Relaxed point defects in TeCd4Si3Be3O12 (P-43n)

Each is one defect in a periodic cell, named by the atoms that it adds and removes. Nearby atoms may have rearranged, and its site needn't be the most stable one. Unless it was free, the lattice is the bulk crystal's, which may come from another functional.

Cd in place of one O atom (Be12Cd17O47Si12Te4, charge -2), loosely relaxed in r2SCAN:
92
Lattice="8.5905 8.5905 0 8.5905 0 -8.5905 0 8.5905 -8.5905" pbc="T T T"
Cd 15.853 15.825 -15.548
Cd 9.401 9.168 -14.77
O 7.384 7.358 -13.313
Si 8.615 10.715 -12.864
Te 12.883 12.889 -12.864
Si 8.612 6.425 -12.793
Be 6.447 8.609 -12.821
Be 10.932 8.368 -12.677
O 7.258 9.914 -12.316
O 9.904 7.275 -12.243
O 5.603 8.028 -11.559
O 8.044 5.601 -11.517
O 11.565 9.162 -11.514
O 9.117 11.515 -11.502
Cd 5.87 5.864 -11.246
Cd 11.279 11.349 -11.248
Be 8.59 4.314 -10.694
Si 4.33 8.604 -10.724
Si 12.905 8.641 -10.706
Be 8.612 12.887 -10.742
Cd 7.005 10.301 -10.154
Cd 15.789 10.21 -10.095
Cd 10.214 15.722 -10.108
Cd 10.226 6.979 -9.981
O 4.828 9.886 -9.855
O 13.471 9.922 -9.882
O 9.914 13.426 -9.901
O 7.32 3.783 -9.797
O 9.885 4.787 -9.831
O 3.783 7.367 -9.799
O 12.406 7.406 -9.769
O 7.363 12.462 -9.78
O 5.505 5.523 -9.086
O 11.662 11.655 -9.079
Te 8.561 8.641 -8.554
Be 12.93 10.74 -8.573
Si 10.732 12.906 -8.596
Si 6.426 4.295 -8.531
Si 10.758 4.345 -8.501
Be 4.282 6.445 -8.543
Be 12.887 6.451 -8.508
Be 4.364 10.761 -8.513
Si 6.436 12.9 -8.503
O 5.567 3.031 -7.971
O 3 5.584 -8.032
O 11.474 5.747 -8.017
O 5.737 11.502 -8
O 3.771 9.813 -7.367
O 12.377 9.811 -7.354
O 9.832 3.764 -7.328
O 7.315 4.861 -7.3
O 13.491 7.301 -7.261
O 9.821 12.38 -7.35
O 7.3 13.497 -7.256
O 4.791 7.278 -7.249
Cd 10.217 10.203 -6.953
Cd 7.004 7.024 -6.94
Be 8.619 4.295 -6.438
Si 4.281 8.612 -6.445
Si 12.917 8.571 -6.433
Be 8.56 12.91 -6.429
Cd 2.741 5.833 -5.85
Cd 11.293 5.905 -5.833
Cd 5.88 11.28 -5.831
Cd 5.89 2.741 -5.749
O 9.127 5.645 -5.653
O 11.615 8.078 -5.584
O 5.58 9.116 -5.601
O 8.06 11.597 -5.614
O 5.545 0.536 -5.501
O 8.023 3.171 -5.415
O 0.548 5.517 -5.448
O 3.072 8.078 -5.444
O 7.352 7.357 -4.778
O 9.812 9.828 -4.791
Si 8.609 6.419 -4.317
Be 6.409 8.601 -4.293
Be 10.745 8.564 -4.301
Si 8.549 10.749 -4.313
Te 4.166 4.234 -4.125
O 9.891 7.275 -3.775
O 7.267 9.896 -3.783
O 8.077 5.372 -3.211
O 5.362 8.062 -3.197
O 3.13 0.476 -3.115
O 0.441 3.136 -3.117
Cd 5.891 5.865 -2.635
Cd 2.516 2.553 -2.436
Te 7.584 7.57 -1.023
O 5.336 5.361 -0.451
O 3.284 3.276 -0.395
Cd 1.361 1.308 -0.119

Cd in place of one O atom (Be12Cd17O47Si12Te4, charge +3, atomic moments summing to 0.5 μB), loosely relaxed in r2SCAN:
92
Lattice="8.5905 8.5905 0 8.5905 0 -8.5905 0 8.5905 -8.5905" pbc="T T T"
Cd 10.141 9.98 -16.853
Cd 15.531 15.496 -15.458
Cd 11.01 11.135 -14.21
O 7.333 7.31 -13.345
Be 6.455 8.58 -12.871
Te 12.888 12.88 -12.89
Si 8.591 6.407 -12.844
Si 8.464 10.886 -12.828
Be 10.963 8.207 -12.724
O 9.835 7.296 -12.258
O 7.44 9.783 -12.314
O 8.046 5.496 -11.616
O 5.542 8.103 -11.613
O 11.623 9.087 -11.646
O 9.186 11.636 -11.619
Cd 5.942 5.973 -11.211
Cd 11.36 11.273 -11.152
Be 8.574 4.26 -10.708
Si 4.275 8.603 -10.713
Si 12.871 8.567 -10.696
Be 8.576 12.9 -10.689
Cd 15.485 10.234 -10.26
Cd 10.219 15.494 -10.279
Cd 6.997 10.126 -10.097
Cd 10.118 7.003 -10.034
O 3.75 7.315 -9.866
O 13.336 9.876 -9.854
O 7.301 3.754 -9.848
O 9.802 4.823 -9.78
O 12.317 7.325 -9.806
O 4.819 9.813 -9.763
O 7.308 12.322 -9.844
O 9.83 13.373 -9.819
O 5.536 5.562 -9.097
O 11.616 11.624 -9.051
Si 6.429 4.294 -8.587
Si 10.73 4.286 -8.573
Be 4.261 6.449 -8.593
Be 12.884 6.427 -8.557
Be 4.316 10.756 -8.579
Si 6.433 12.866 -8.572
Si 10.72 12.886 -8.55
Te 8.603 8.61 -8.468
Be 12.88 10.738 -8.549
O 5.548 3.038 -8.059
O 3.013 5.573 -8.071
O 11.638 5.49 -8.001
O 5.512 11.629 -8.016
O 7.352 4.832 -7.359
O 4.755 7.386 -7.351
O 9.859 3.615 -7.323
O 13.393 7.313 -7.285
O 3.606 9.896 -7.259
O 12.39 9.867 -7.279
O 9.872 12.37 -7.266
O 7.332 13.37 -7.311
Cd 6.927 6.991 -6.998
Cd 10.217 10.198 -6.95
Be 8.557 4.299 -6.472
Si 4.22 8.589 -6.419
Si 12.92 8.601 -6.405
Be 8.603 12.888 -6.41
Cd 5.752 2.71 -5.908
Cd 2.693 5.785 -5.92
Cd 11.286 6.007 -5.854
Cd 5.996 11.272 -5.864
O 7.987 3.05 -5.555
O 9.136 5.504 -5.57
O 5.617 0.532 -5.545
O 0.532 5.581 -5.542
O 2.943 8.049 -5.543
O 11.68 8.107 -5.479
O 5.452 9.138 -5.52
O 8.097 11.662 -5.489
O 7.3 7.299 -4.832
O 9.872 9.867 -4.79
Te 4.358 4.376 -4.273
Si 8.579 6.418 -4.326
Be 6.415 8.571 -4.293
Be 10.735 8.61 -4.262
Si 8.6 10.727 -4.257
O 9.851 7.309 -3.824
O 7.307 9.842 -3.808
O 8.078 5.514 -3.06
O 2.997 0.558 -2.967
O 0.526 2.979 -2.955
O 5.529 8.057 -3.012
Cd 2.725 2.752 -2.841
Cd 5.944 5.915 -2.644
O 2.971 2.973 -0.554
O 5.547 5.54 -0.501
Te 8.259 8.27 -0.281

Cd in place of one O atom (Be12Cd17O47Si12Te4, charge +1, atomic moments summing to 0.6 μB), loosely relaxed in r2SCAN:
92
Lattice="8.5905 8.5905 0 8.5905 0 -8.5905 0 8.5905 -8.5905" pbc="T T T"
Cd 10.139 10.021 -16.476
Cd 15.526 15.553 -15.51
Cd 11.006 10.984 -14.054
O 7.345 7.313 -13.389
Si 8.601 6.422 -12.868
Be 6.468 8.596 -12.899
Si 8.613 10.792 -12.912
Be 10.958 8.271 -12.766
Te 12.929 12.934 -12.719
O 7.409 9.808 -12.404
O 9.847 7.321 -12.305
O 8.082 5.543 -11.604
O 5.556 8.113 -11.638
O 11.636 9.094 -11.637
O 9.074 11.586 -11.542
Cd 5.959 5.992 -11.21
Cd 11.257 11.287 -11.162
Be 8.592 4.281 -10.722
Si 4.305 8.638 -10.736
Si 12.881 8.567 -10.697
Be 8.556 12.885 -10.704
Cd 7.04 10.219 -10.258
Cd 15.522 10.239 -10.22
Cd 10.276 15.52 -10.229
Cd 10.125 6.996 -10.087
O 9.873 4.82 -9.866
O 4.862 9.929 -9.908
O 7.344 3.766 -9.813
O 12.308 7.33 -9.81
O 3.802 7.398 -9.801
O 13.364 9.857 -9.836
O 7.286 12.373 -9.817
O 9.83 13.382 -9.836
O 5.519 5.527 -9.114
O 11.614 11.623 -9.055
Si 6.428 4.293 -8.57
Si 10.704 4.286 -8.575
Be 4.298 6.431 -8.573
Be 12.85 6.425 -8.56
Te 8.546 8.644 -8.583
Be 4.338 10.717 -8.61
Si 10.708 12.885 -8.563
Be 12.879 10.734 -8.548
Si 6.401 12.883 -8.549
O 2.996 5.576 -8.085
O 5.556 3.023 -8.041
O 11.599 5.514 -8.01
O 5.503 11.633 -8.002
O 3.759 9.679 -7.474
O 9.741 3.705 -7.391
O 7.302 4.859 -7.325
O 4.826 7.22 -7.255
O 13.371 7.31 -7.301
O 12.348 9.85 -7.298
O 9.84 12.362 -7.291
O 7.302 13.404 -7.295
Cd 7.011 7.007 -6.974
Cd 10.183 10.186 -6.966
Si 4.285 8.521 -6.456
Be 8.534 4.31 -6.447
Si 12.881 8.589 -6.418
Be 8.568 12.882 -6.415
Cd 5.838 2.7 -5.859
Cd 2.716 5.785 -5.915
Cd 11.317 5.917 -5.832
Cd 5.861 11.295 -5.825
O 5.583 0.516 -5.57
O 9.135 5.562 -5.575
O 3.007 8.02 -5.55
O 7.961 3.143 -5.482
O 0.545 5.549 -5.535
O 11.635 8.077 -5.509
O 5.499 9.108 -5.545
O 8.035 11.637 -5.525
O 7.327 7.327 -4.809
O 9.823 9.842 -4.811
Te 4.304 4.314 -4.251
Si 8.591 6.431 -4.299
Be 6.416 8.571 -4.286
Be 10.723 8.596 -4.273
Si 8.563 10.728 -4.281
O 9.856 7.313 -3.771
O 7.283 9.852 -3.781
O 8.065 5.524 -3.052
O 3.011 0.545 -3.001
O 0.505 3.002 -3.004
O 5.533 8.036 -3.01
Cd 2.694 2.731 -2.741
Cd 5.921 5.875 -2.654
O 2.968 2.971 -0.503
O 5.507 5.542 -0.5
Te 8.328 8.311 -0.262

Cd in place of one O atom (Be12Cd17O47Si12Te4, charge -1, atomic moments summing to 0.5 μB), loosely relaxed in r2SCAN:
92
Lattice="8.5905 8.5905 0 8.5905 0 -8.5905 0 8.5905 -8.5905" pbc="T T T"
Cd 15.6 15.608 -15.442
Cd 10.031 10.055 -14.871
O 7.42 7.374 -13.353
Si 8.585 10.821 -12.926
Te 12.89 12.885 -12.872
Si 8.632 6.425 -12.813
Be 6.479 8.614 -12.847
Be 10.994 8.269 -12.71
O 7.341 9.889 -12.376
O 9.916 7.269 -12.256
O 5.65 8.066 -11.554
O 11.597 9.135 -11.583
O 9.125 11.553 -11.554
O 8.055 5.602 -11.538
Cd 5.876 5.881 -11.261
Cd 11.288 11.324 -11.253
Be 8.575 4.298 -10.701
Si 4.338 8.594 -10.734
Si 12.888 8.615 -10.701
Be 8.598 12.879 -10.734
Cd 6.979 10.249 -10.197
Cd 15.654 10.198 -10.118
Cd 10.219 15.614 -10.134
Cd 10.183 6.935 -9.985
O 3.785 7.331 -9.851
O 13.417 9.898 -9.859
O 9.881 13.396 -9.869
O 7.299 3.758 -9.828
O 9.83 4.751 -9.781
O 12.369 7.37 -9.793
O 4.803 9.849 -9.808
O 7.326 12.42 -9.813
O 5.493 5.509 -9.119
O 11.657 11.65 -9.088
Si 6.425 4.299 -8.558
Be 4.291 6.442 -8.575
Te 8.557 8.664 -8.585
Be 12.907 10.747 -8.561
Si 10.734 12.892 -8.583
Si 10.726 4.31 -8.473
Be 12.836 6.422 -8.523
Be 4.327 10.738 -8.483
Si 6.414 12.846 -8.522
O 5.57 3.034 -7.984
O 3.002 5.584 -8.045
O 11.456 5.711 -8.022
O 5.699 11.474 -8.003
O 7.336 4.902 -7.362
O 4.828 7.309 -7.316
O 13.398 7.29 -7.267
O 12.367 9.842 -7.32
O 9.847 12.366 -7.321
O 7.294 13.411 -7.269
O 9.844 3.784 -7.226
O 3.77 9.851 -7.239
Cd 7.033 7.059 -6.939
Cd 10.184 10.176 -6.946
Be 8.568 4.367 -6.43
Si 4.318 8.574 -6.425
Si 12.877 8.577 -6.424
Be 8.569 12.874 -6.426
Cd 2.742 5.76 -5.864
Cd 5.803 2.725 -5.777
Cd 11.285 5.9 -5.835
Cd 5.884 11.255 -5.827
O 9.111 5.678 -5.631
O 11.581 8.079 -5.578
O 5.599 9.082 -5.563
O 8.061 11.583 -5.595
O 5.548 0.5 -5.52
O 0.538 5.528 -5.487
O 3.104 7.993 -5.467
O 7.908 3.279 -5.404
O 7.351 7.365 -4.758
O 9.811 9.823 -4.779
Si 8.607 6.445 -4.29
Be 6.426 8.594 -4.263
Be 10.746 8.577 -4.284
Si 8.559 10.744 -4.291
Te 4.237 4.275 -4.097
O 7.277 9.893 -3.75
O 9.887 7.295 -3.741
O 3.165 0.496 -3.139
O 0.468 3.136 -3.109
O 8.085 5.428 -3.147
O 5.427 8.054 -3.12
Cd 5.947 5.908 -2.564
Cd 2.579 2.597 -2.48
Te 7.668 7.649 -0.761
O 3.231 3.225 -0.373
O 5.341 5.358 -0.434
Cd 1.257 1.146 -0.341

Cd in place of one Te atom (Be12Cd17O48Si12Te3, charge +2), loosely relaxed in r2SCAN:
92
Lattice="8.5905 8.5905 0 8.5905 0 -8.5905 0 8.5905 -8.5905" pbc="T T T"
Cd 15.57 15.575 -15.48
Cd 10.55 10.551 -15.221
O 7.391 7.393 -13.405
O 9.82 9.818 -13.352
Si 8.611 6.446 -12.869
Be 6.441 8.608 -12.863
Be 10.758 8.555 -12.867
Si 8.561 10.751 -12.864
Te 12.853 12.858 -12.912
O 9.892 7.298 -12.336
O 7.299 9.884 -12.328
O 11.713 9.111 -11.67
O 9.117 11.693 -11.658
O 8.042 5.557 -11.631
O 5.551 8.042 -11.624
Cd 5.872 5.871 -11.309
Cd 11.282 11.271 -11.29
Be 8.608 4.318 -10.74
Si 4.312 8.611 -10.735
Si 12.914 8.561 -10.726
Be 8.568 12.901 -10.726
Cd 10.161 7.031 -10.158
Cd 7.021 10.162 -10.151
Cd 15.569 10.298 -10.209
Cd 10.296 15.565 -10.204
O 9.884 4.854 -9.882
O 12.339 7.317 -9.855
O 4.845 9.892 -9.882
O 7.325 12.339 -9.863
O 7.393 3.779 -9.79
O 3.777 7.391 -9.787
O 13.454 9.812 -9.829
O 9.815 13.446 -9.83
O 5.558 5.553 -9.138
O 11.626 11.633 -9.135
Si 6.446 4.314 -8.569
Si 10.75 4.318 -8.62
Be 4.318 6.441 -8.572
Be 12.9 6.455 -8.612
Te 8.608 8.608 -8.575
Be 12.886 10.738 -8.589
Be 4.313 10.758 -8.626
Si 6.454 12.913 -8.62
Si 10.734 12.888 -8.593
O 5.57 3.028 -8.084
O 11.692 5.523 -8.064
O 3.029 5.569 -8.087
O 5.51 11.711 -8.07
O 9.818 3.828 -7.362
O 13.446 7.349 -7.365
O 3.828 9.82 -7.362
O 7.352 13.454 -7.369
O 7.3 4.848 -7.29
O 4.855 7.3 -7.296
O 12.364 9.852 -7.328
O 9.852 12.363 -7.328
Cd 7.032 7.025 -7.022
Cd 10.205 10.205 -6.977
Be 8.554 4.314 -6.423
Si 4.317 8.561 -6.43
Si 12.888 8.587 -6.447
Be 8.591 12.886 -6.444
Cd 5.916 2.659 -5.928
Cd 2.663 5.915 -5.929
Cd 11.27 5.89 -5.899
Cd 5.891 11.28 -5.911
O 5.571 0.502 -5.562
O 8.077 3.003 -5.581
O 0.506 5.572 -5.565
O 11.633 8.044 -5.554
O 3.01 8.076 -5.587
O 9.111 5.51 -5.469
O 5.523 9.117 -5.487
O 8.044 11.626 -5.548
O 7.316 7.324 -4.844
O 9.854 9.855 -4.819
Te 4.142 4.143 -4.453
Si 8.559 6.455 -4.268
Be 6.454 8.567 -4.281
Be 10.737 8.592 -4.296
Si 8.589 10.733 -4.294
O 9.81 7.353 -3.729
O 7.352 9.813 -3.736
O 3.027 0.506 -3.02
O 0.502 3.027 -3.019
Cd 5.674 5.674 -2.914
O 7.967 5.652 -2.946
O 5.644 7.966 -2.938
Cd 2.66 2.663 -2.675
Cd 7.441 7.44 -1.149
O 5.649 5.643 -0.623
O 3.004 3.011 -0.515

Cd in place of one Te atom (Be12Cd17O48Si12Te3, charge +4), loosely relaxed in r2SCAN:
92
Lattice="8.5905 8.5905 0 8.5905 0 -8.5905 0 8.5905 -8.5905" pbc="T T T"
Cd 10.507 10.508 -15.262
Cd 15.053 15.054 -14.914
O 7.429 7.422 -13.308
O 9.868 9.862 -13.311
Be 10.782 8.574 -12.874
Si 8.584 10.775 -12.873
Si 8.672 6.466 -12.842
Be 6.467 8.661 -12.84
Te 12.966 12.966 -12.791
O 9.957 7.312 -12.333
O 7.312 9.937 -12.331
O 11.786 9.121 -11.704
O 9.13 11.761 -11.692
O 8.124 5.588 -11.586
O 5.596 8.124 -11.589
Cd 11.248 11.229 -11.302
Cd 6.025 6.024 -11.157
Cd 15.004 10.898 -10.764
Cd 10.892 15.009 -10.758
Be 8.658 4.337 -10.711
Si 12.913 8.533 -10.71
Si 4.337 8.67 -10.714
Be 8.557 12.879 -10.714
Cd 10.125 7.022 -10.152
Cd 7.026 10.124 -10.158
O 9.928 4.852 -9.859
O 12.321 7.287 -9.871
O 4.847 9.949 -9.862
O 7.308 12.32 -9.894
O 7.413 3.866 -9.759
O 3.869 7.42 -9.768
O 13.463 9.766 -9.791
O 9.784 13.437 -9.807
O 11.629 11.632 -9.157
O 5.59 5.595 -9.056
Si 10.775 4.309 -8.594
Be 12.879 6.47 -8.621
Te 8.625 8.622 -8.559
Be 12.883 10.745 -8.56
Be 4.307 10.783 -8.607
Si 6.474 12.914 -8.647
Si 10.741 12.881 -8.577
Si 6.467 4.336 -8.51
Be 4.338 6.467 -8.522
O 5.564 3.05 -8.098
O 3.046 5.565 -8.118
O 5.476 11.789 -8.061
O 11.762 5.49 -8.05
O 13.439 7.374 -7.396
O 7.394 13.462 -7.415
O 9.87 3.867 -7.306
O 4.85 7.322 -7.253
O 3.867 9.877 -7.315
O 12.359 9.864 -7.312
O 9.867 12.36 -7.314
O 7.321 4.848 -7.232
Cd 7.022 7.026 -7.056
Cd 10.199 10.199 -6.975
Be 8.577 4.306 -6.4
Si 4.308 8.589 -6.408
Si 12.881 8.601 -6.437
Be 8.62 12.882 -6.431
Cd 2.643 5.963 -5.966
Cd 5.875 11.254 -5.951
Cd 5.96 2.623 -5.948
Cd 11.235 5.874 -5.93
O 8.11 2.974 -5.618
O 2.973 8.112 -5.617
O 5.566 0.471 -5.543
O 0.489 5.57 -5.544
O 11.632 8.021 -5.55
O 8.021 11.63 -5.545
O 9.123 5.474 -5.395
O 5.489 9.134 -5.422
O 7.297 7.318 -4.864
O 9.859 9.861 -4.816
Te 4.031 4.029 -4.563
Si 8.535 6.471 -4.27
Be 6.467 8.559 -4.304
Be 10.745 8.616 -4.295
Si 8.599 10.741 -4.295
O 9.77 7.384 -3.715
O 7.366 9.788 -3.738
O 3.052 0.492 -3.026
O 0.473 3.045 -3.021
Cd 5.511 5.509 -3.045
O 7.922 5.698 -2.912
O 5.679 7.923 -2.895
Cd 2.625 2.642 -2.634
Cd 7.188 7.193 -1.425
O 5.704 5.685 -0.666
O 2.979 2.979 -0.487

Cd in place of one Te atom (Be12Cd17O48Si12Te3, charge -2, atomic moments summing to 1 μB), relaxed in r2SCAN:
92
Lattice="8.5905 8.5905 0 8.5905 0 -8.5905 0 8.5905 -8.5905" pbc="T T T"
Cd 10.166 10.049 -15.698
Cd 15.611 15.702 -15.696
O 7.309 7.306 -13.441
O 9.876 9.872 -13.44
Si 8.572 6.441 -12.904
Be 6.456 8.576 -12.911
Be 10.728 8.601 -12.912
Si 8.613 10.735 -12.903
Te 12.884 12.885 -12.878
O 9.827 7.345 -12.383
O 7.359 9.831 -12.38
O 8.062 5.581 -11.615
O 5.604 8.07 -11.633
O 11.578 9.103 -11.633
O 9.124 11.595 -11.614
Cd 5.884 5.892 -11.28
Cd 11.303 11.281 -11.281
Si 4.334 8.587 -10.753
Si 12.85 8.59 -10.752
Be 8.573 4.29 -10.743
Be 8.612 12.885 -10.743
Cd 10.165 6.977 -10.214
Cd 7.022 10.196 -10.211
Cd 15.574 10.087 -10.03
Cd 10.201 15.677 -10.022
O 7.3 3.787 -9.892
O 3.869 7.302 -9.887
O 12.334 7.322 -9.859
O 4.853 9.854 -9.86
O 13.311 9.877 -9.889
O 9.883 13.392 -9.89
O 9.835 4.812 -9.834
O 7.35 12.361 -9.835
O 5.59 5.573 -9.109
O 11.595 11.604 -9.11
Si 6.451 4.287 -8.609
Si 10.737 4.277 -8.581
Be 4.325 6.44 -8.6
Be 12.868 6.436 -8.592
Te 8.594 8.586 -8.583
Be 4.318 10.738 -8.592
Be 12.859 10.736 -8.6
Si 6.449 12.896 -8.583
Si 10.734 12.889 -8.609
O 5.509 3.071 -8.07
O 3.084 5.516 -8.072
O 11.611 5.551 -8.061
O 5.575 11.623 -8.061
O 9.878 3.745 -7.311
O 7.354 4.804 -7.349
O 4.843 7.323 -7.325
O 13.359 7.308 -7.317
O 12.341 9.849 -7.326
O 3.83 9.866 -7.318
O 9.834 12.371 -7.348
O 7.31 13.427 -7.314
Cd 7.012 6.969 -6.965
Cd 10.173 10.204 -6.967
Be 8.613 4.28 -6.449
Si 4.321 8.592 -6.443
Si 12.866 8.582 -6.442
Be 8.574 12.894 -6.449
Cd 5.914 2.673 -5.933
Cd 2.679 5.917 -5.935
Cd 11.298 5.889 -5.887
Cd 5.89 11.282 -5.888
O 9.123 5.57 -5.577
O 11.596 8.064 -5.563
O 5.593 9.108 -5.566
O 8.065 11.605 -5.58
O 5.516 0.53 -5.534
O 8.051 3.073 -5.522
O 0.543 5.511 -5.523
O 3.079 8.059 -5.535
O 7.368 7.352 -4.801
O 9.82 9.822 -4.802
Te 4.296 4.295 -4.316
Si 8.622 6.438 -4.282
Be 6.453 8.61 -4.275
Be 10.734 8.565 -4.274
Si 8.565 10.737 -4.284
O 9.898 7.283 -3.754
O 7.288 9.893 -3.761
O 3.096 0.535 -3.072
O 0.547 3.085 -3.083
O 8.048 5.501 -3.081
O 5.498 8.053 -3.074
Cd 2.686 2.677 -2.696
Cd 5.909 5.911 -2.695
O 3.073 3.057 -0.546
O 5.522 5.527 -0.546
Cd 8.595 8.597 -0.059

Cd in place of one Te atom (Be12Cd17O48Si12Te3, charge -4), loosely relaxed in r2SCAN:
92
Lattice="8.5905 8.5905 0 8.5905 0 -8.5905 0 8.5905 -8.5905" pbc="T T T"
Cd 10.051 10.057 -15.715
Cd 15.687 15.669 -15.672
O 7.263 7.262 -13.381
O 9.858 9.859 -13.417
Si 8.555 6.413 -12.906
Be 6.421 8.557 -12.915
Be 10.712 8.571 -12.93
Si 8.572 10.713 -12.925
Te 12.845 12.85 -12.918
O 9.803 7.321 -12.376
O 7.328 9.804 -12.376
O 11.586 9.074 -11.658
O 8.044 5.535 -11.631
O 5.547 8.046 -11.644
O 9.079 11.593 -11.649
Cd 5.862 5.864 -11.316
Cd 11.256 11.25 -11.286
Be 8.557 4.265 -10.76
Si 4.271 8.555 -10.769
Si 12.874 8.582 -10.775
Be 8.574 12.881 -10.772
Cd 10.209 6.962 -10.217
Cd 6.958 10.208 -10.22
Cd 15.693 10.093 -10.078
Cd 10.093 15.702 -10.111
O 7.264 3.792 -9.916
O 9.802 4.805 -9.853
O 3.794 7.261 -9.923
O 4.8 9.801 -9.859
O 13.337 9.9 -9.942
O 9.893 13.347 -9.935
O 12.33 7.383 -9.804
O 7.375 12.329 -9.8
O 5.536 5.547 -9.134
O 11.589 11.584 -9.11
Si 6.415 4.271 -8.625
Si 10.71 4.255 -8.61
Be 4.263 6.422 -8.625
Be 12.877 6.409 -8.605
Te 8.569 8.568 -8.616
Be 4.246 10.71 -8.612
Be 12.875 10.713 -8.634
Si 6.403 12.867 -8.6
Si 10.715 12.875 -8.629
Cd 8.583 17.153 -8.589
O 5.495 3.056 -8.062
O 3.053 5.494 -8.058
O 11.584 5.534 -8.1
O 5.522 11.576 -8.112
O 7.324 4.806 -7.379
O 4.802 7.335 -7.382
O 12.35 9.805 -7.376
O 9.806 12.35 -7.376
O 9.856 3.758 -7.327
O 13.336 7.242 -7.283
O 3.757 9.861 -7.32
O 7.233 13.318 -7.277
Cd 6.958 6.965 -6.987
Cd 10.185 10.184 -7.006
Be 8.57 4.249 -6.472
Si 4.254 8.576 -6.468
Si 12.872 8.552 -6.465
Be 8.546 12.87 -6.468
Cd 5.778 2.733 -5.86
Cd 2.726 5.782 -5.859
Cd 11.254 5.893 -5.92
Cd 5.892 11.263 -5.933
O 8.001 3.029 -5.557
O 9.077 5.517 -5.599
O 3.037 8.002 -5.556
O 11.58 8.071 -5.595
O 5.533 9.085 -5.592
O 8.068 11.585 -5.598
O 5.489 0.531 -5.534
O 0.526 5.488 -5.529
O 7.378 7.37 -4.864
O 9.812 9.812 -4.839
Si 8.578 6.405 -4.317
Be 6.412 8.572 -4.305
Be 10.712 8.551 -4.315
Si 8.556 10.714 -4.31
Te 4.449 4.453 -4.145
O 9.895 7.243 -3.862
O 7.257 9.883 -3.837
O 3.056 0.528 -3.1
O 0.532 3.051 -3.098
O 8.03 5.508 -3.09
O 5.505 8.027 -3.086
Cd 2.735 2.731 -2.815
Cd 7.027 7.028 -1.557
O 3.03 3.037 -0.592
O 5.498 5.496 -0.558

Cd in place of one Te atom (Be12Cd17O48Si12Te3, charge +3, atomic moments summing to 0.5 μB), loosely relaxed in r2SCAN:
92
Lattice="8.5905 8.5905 0 8.5905 0 -8.5905 0 8.5905 -8.5905" pbc="T T T"
Cd 15.377 15.381 -15.269
Cd 10.553 10.554 -15.218
O 7.417 7.418 -13.353
O 9.838 9.834 -13.333
Si 8.639 6.455 -12.85
Be 10.77 8.561 -12.868
Si 8.571 10.762 -12.866
Te 12.893 12.894 -12.876
Be 6.453 8.633 -12.847
O 9.927 7.298 -12.332
O 7.301 9.912 -12.33
O 11.747 9.115 -11.686
O 9.124 11.724 -11.673
O 8.074 5.574 -11.607
O 5.574 8.074 -11.607
Cd 5.92 5.92 -11.26
Cd 11.273 11.259 -11.301
Be 8.634 4.335 -10.728
Si 12.908 8.539 -10.719
Si 4.331 8.64 -10.726
Be 8.554 12.887 -10.724
Cd 15.368 10.516 -10.408
Cd 10.515 15.363 -10.403
Cd 10.14 7.028 -10.152
Cd 7.025 10.143 -10.157
O 9.912 4.854 -9.88
O 12.324 7.289 -9.875
O 4.848 9.927 -9.882
O 7.304 12.325 -9.891
O 7.418 3.83 -9.763
O 3.829 7.417 -9.763
O 13.445 9.774 -9.794
O 9.782 13.43 -9.803
O 5.575 5.576 -9.107
O 11.624 11.629 -9.145
Si 10.762 4.315 -8.61
Be 12.887 6.456 -8.626
Te 8.628 8.616 -8.556
Be 12.878 10.744 -8.572
Be 4.312 10.77 -8.619
Si 6.46 12.908 -8.64
Si 10.738 12.878 -8.58
Si 6.455 4.333 -8.541
Be 4.335 6.453 -8.546
O 5.573 3.036 -8.101
O 11.723 5.508 -8.056
O 3.032 5.572 -8.109
O 5.494 11.747 -8.064
O 13.432 7.376 -7.397
O 7.387 13.446 -7.407
O 9.834 3.848 -7.343
O 7.3 4.852 -7.255
O 4.854 7.302 -7.268
O 3.848 9.839 -7.346
O 12.36 9.873 -7.307
O 9.873 12.36 -7.306
Cd 7.029 7.031 -7.043
Cd 10.197 10.196 -6.984
Be 8.562 4.313 -6.411
Si 4.315 8.571 -6.418
Si 12.879 8.599 -6.443
Be 8.608 12.879 -6.437
Cd 5.938 2.639 -5.942
Cd 2.652 5.934 -5.947
Cd 11.26 5.879 -5.906
Cd 5.879 11.274 -5.92
O 5.574 0.48 -5.56
O 8.088 2.993 -5.595
O 0.491 5.575 -5.557
O 11.629 8.035 -5.556
O 2.996 8.087 -5.597
O 8.035 11.625 -5.551
O 5.507 9.125 -5.456
O 9.116 5.495 -5.434
O 7.29 7.306 -4.858
O 9.874 9.873 -4.821
Te 4.066 4.075 -4.518
Si 8.539 6.461 -4.273
Be 6.456 8.554 -4.294
Be 10.744 8.609 -4.302
Si 8.6 10.738 -4.302
O 7.377 9.783 -3.751
O 9.774 7.387 -3.736
O 3.036 0.492 -3.018
O 0.481 3.031 -3.017
Cd 5.604 5.605 -2.983
O 7.946 5.684 -2.92
O 5.67 7.946 -2.907
Cd 2.643 2.653 -2.657
Cd 7.311 7.311 -1.278
O 5.682 5.669 -0.644
O 2.993 2.997 -0.504
